Trigonal Ca2Al2Se3Te2 from first principles

Ca2Al2Se3Te2 was derived from Mg2Al2Se3Te2 (P-3m1; itself a constructed crystal) by replacing Mg by Ca.

How was it computed?
VASP relaxed the cell in HSE06+D3, with PBE PAW potentials (Al, Ca_sv, Se, Te_GW), a 450 eV cutoff, Gaussian smearing of 0.02 eV, 25% exact exchange screened at 0.2 1/Å, and energies, forces and stresses corrected to twice the k-points along each axis by r2SCAN's change. A copy was also relaxed with r2SCAN+D3(BJ) (VASP) and the machine-learned potential PET-OMAD-S+D3(BJ).

Computing times, on virtual CPUs of a shared AMD EPYC server
Method | k-points | One run
HSE06+D3 (VASP) | 5×5×2 | 8.3 min on 16 CPUs
r2SCAN+D3(BJ) (VASP) | 7×7×2 | 2.5 min on 1 CPU
MGGAC (VASP) | 7×7×2 | 3 min on 1 CPU
DD-r2SCANH (VASP) | 4×4×1 | 2.7 min on 2 CPUs
PET-OMAD-S+D3(BJ) | n/a | under 1 s on 1 CPU
One run is the wall time to compute the 9-atom cell from scratch, at fixed geometry with those k-points, plus any analysis of its bands, orbitals and charges, which differs between methods. One run of DD-r2SCANH (VASP) leaves out the run for its permittivity. Semilocal runs correct the energies, forces and stresses of HSE06+D3 (VASP) for a coarse k-mesh, and a single run's time leaves them out.

Spin-orbit coupling is left out of the properties listed below, though the crystal holds Te. HSE06+D3 (VASP): In tests on layered crystals, this functional mostly had a layer's own lattice within 1%, but put the layers 2 to 3% too far apart.

What does the calculation predict?
Property | Method and value
Band gap (eV) | HSE06+D3 gives 2.52, r2SCAN+D3(BJ) gives 2.08
Formation energy (eV/atom) | r2SCAN+D3(BJ) gives −1.416, PET-OMAD-S+D3(BJ) gives −1.161
Volume per atom (Å³) | HSE06+D3 gives 29.13, r2SCAN+D3(BJ) gives 28.82, PET-OMAD-S+D3(BJ) gives 26.95
Bulk modulus (GPa) | PET-OMAD-S+D3(BJ) gives 41

In HSE06+D3 the gap is indirect; the valence edge is mainly Se p.

What is known of its stability?
At 0 K, rev-vdW-DF2 in the program VASP finds no imaginary vibration at the zone centre.

Where are the atoms?
The crystal is trigonal (P-3m1). Its primitive cell in extended XYZ format, in Å:
9
Lattice="4.1866 0 0 -2.0933 3.6257 0 0 0 17.2711" pbc="T T T"
Ca 0 2.417 1.719
Ca 2.093 1.209 15.552
Al 0 2.417 11.69
Al 2.093 1.209 5.581
Se 0 0 0
Se 0 2.417 13.974
Se 2.093 1.209 3.297
Te 0 2.417 6.76
Te 2.093 1.209 10.511